Relaxed point defects in LaTiSbO6 (P312)

Each is one defect in a periodic cell, named by the atoms that it adds and removes. Nearby atoms may have rearranged, and its site needn't be the most stable one. Unless it was free, the lattice is the bulk crystal's, which may come from another functional.

One interstitial H atom (HLa8O48Sb8Ti8, charge +1), loosely relaxed in r2SCAN:
73
Lattice="0 0 -10.3706 -5.2261 -9.0518 0 -10.4522 0 0" pbc="T T T"
O -12.358 -9.01 -8.856
O -9.483 -7.408 -8.897
O -14.689 -7.341 -8.879
O -12.089 -6.129 -8.884
O -9.675 -4.521 -8.911
O -12.043 -2.863 -8.903
O -4.185 -1.777 -8.89
O -9.41 -1.64 -8.885
O -1.939 -0.035 -8.881
O -6.869 -6.196 -8.822
O -4.699 -4.545 -8.788
O -6.835 -2.823 -8.778
Ti -10.401 -6.025 -7.92
Sb -7.834 -7.586 -7.781
Sb -13.022 -7.49 -7.773
Ti -5.202 -6.134 -7.795
Sb -10.382 -3.001 -7.841
Ti -2.567 -1.549 -7.769
Sb -5.194 -2.983 -7.693
Ti -7.8 -1.447 -7.734
O -13.685 -8.997 -6.665
O -6.169 -7.418 -6.7
O -11.409 -7.248 -6.685
O -8.824 -6.282 -6.696
O -3.588 -6.163 -6.69
O -10.919 -4.516 -6.685
O -3.522 -2.902 -6.667
O -8.78 -2.755 -6.674
O -11.402 -1.725 -6.704
O -6.142 -1.612 -6.653
O -3.268 -0.06 -6.7
O -5.857 -4.503 -6.431
H -5.361 -4.487 -5.558
La -10.45 -8.894 -5.172
La -12.791 -4.588 -5.178
La -10.451 -0.067 -5.18
La -8.213 -4.568 -5.132
O -4.582 -4.52 -3.875
O -7.222 -8.997 -3.723
O -14.715 -7.402 -3.711
O -9.485 -7.245 -3.673
O -12.072 -6.309 -3.67
O -6.877 -6.144 -3.712
O -10.021 -4.533 -3.666
O -6.944 -2.914 -3.717
O -1.692 -2.766 -3.697
O -9.509 -1.76 -3.685
O -4.319 -1.612 -3.724
O -7.195 -0.07 -3.672
Ti -5.209 -6.048 -2.691
Sb -5.245 -3.032 -2.708
Ti -2.677 -1.441 -2.657
Sb -13.083 -7.599 -2.582
Sb -7.849 -7.476 -2.599
Ti -7.873 -1.572 -2.616
Sb -10.546 -3.006 -2.529
Ti -10.507 -6.045 -2.435
O -3.627 -2.786 -1.573
O -8.524 -8.997 -1.519
O -11.43 -7.423 -1.463
O -6.188 -7.321 -1.54
O -3.589 -6.214 -1.545
O -8.819 -6.129 -1.483
O -5.768 -4.548 -1.549
O -8.879 -2.869 -1.477
O -6.266 -1.797 -1.508
O -1.055 -1.64 -1.496
O -8.535 -0.053 -1.502
O -11.243 -4.527 -1.449
La -7.682 -4.454 -0.028
La -2.781 -4.459 -0.016
La -5.214 -0.13 -0.025
La -0.024 -0.015 -0.037

One interstitial H atom (HLa8O48Sb8Ti8, charge -1), loosely relaxed in r2SCAN:
73
Lattice="0 0 -10.3706 -5.2261 -9.0518 0 -10.4522 0 0" pbc="T T T"
La -12.604 -4.701 -10.362
La -10.513 -8.731 -10.334
La -8.168 -4.69 -10.333
La -10.386 -0.017 -10.311
H -4.939 -4.991 -10.037
O -4.345 -5.02 -9.265
O -9.319 -7.119 -8.914
O -11.959 -6.529 -8.905
O -10.149 -4.521 -8.905
O -7.303 -2.992 -8.91
O -7.013 -8.909 -8.768
O -6.738 -6.07 -8.815
O -9.719 -1.699 -8.766
O -4.203 -1.132 -8.843
O -7.175 -0.221 -8.81
O -14.654 -7.609 -8.731
O -1.896 -2.843 -8.733
Sb -5.252 -2.934 -7.996
Ti -7.982 -1.711 -7.783
Ti -2.721 -1.309 -7.767
Sb -12.985 -7.741 -7.702
Sb -7.741 -7.387 -7.748
Ti -5.048 -6.095 -7.722
Sb -10.666 -3.038 -7.676
Ti -10.459 -6.071 -7.607
O -11.266 -7.554 -6.682
O -13.827 -6.226 -6.728
O -8.756 -6.008 -6.696
O -8.435 -8.819 -6.595
O -6.119 -7.267 -6.613
O -11.315 -4.625 -6.646
O -5.463 -4.601 -6.648
O -8.992 -2.967 -6.619
O -6.439 -1.961 -6.631
O -8.501 -0.09 -6.566
O -3.74 -2.395 -6.54
O -1.081 -1.708 -6.547
La -7.526 -4.382 -5.248
La -2.883 -4.275 -5.228
La -5.126 -0.37 -5.241
La -10.474 -0.049 -5.207
O -9.507 -7.489 -3.758
O -12.108 -6.079 -3.766
O -9.592 -4.517 -3.768
O -12.29 -9.005 -3.661
O -4.28 -7.371 -3.669
O -6.879 -6.258 -3.675
O -11.999 -2.885 -3.656
O -9.358 -1.612 -3.658
O -4.689 -4.57 -3.611
O -6.757 -2.762 -3.595
O -4.128 -1.885 -3.599
O -1.932 -0.118 -3.644
Ti -10.394 -6.033 -2.871
Sb -13.044 -7.465 -2.664
Sb -10.303 -3.005 -2.656
Sb -7.851 -7.642 -2.633
Ti -5.267 -6.091 -2.516
Ti -7.721 -1.428 -2.502
Sb -5.188 -3.071 -2.391
Ti -2.544 -1.614 -2.437
O -11.443 -7.151 -1.56
O -8.865 -6.354 -1.567
O -10.827 -4.545 -1.551
O -13.598 -8.977 -1.463
O -6.224 -7.424 -1.484
O -3.591 -6.184 -1.511
O -8.703 -2.783 -1.488
O -11.345 -1.777 -1.45
O -3.278 -0.091 -1.481
O -3.477 -2.987 -1.386
O -6.091 -1.619 -1.403
O -5.926 -4.583 -1.337
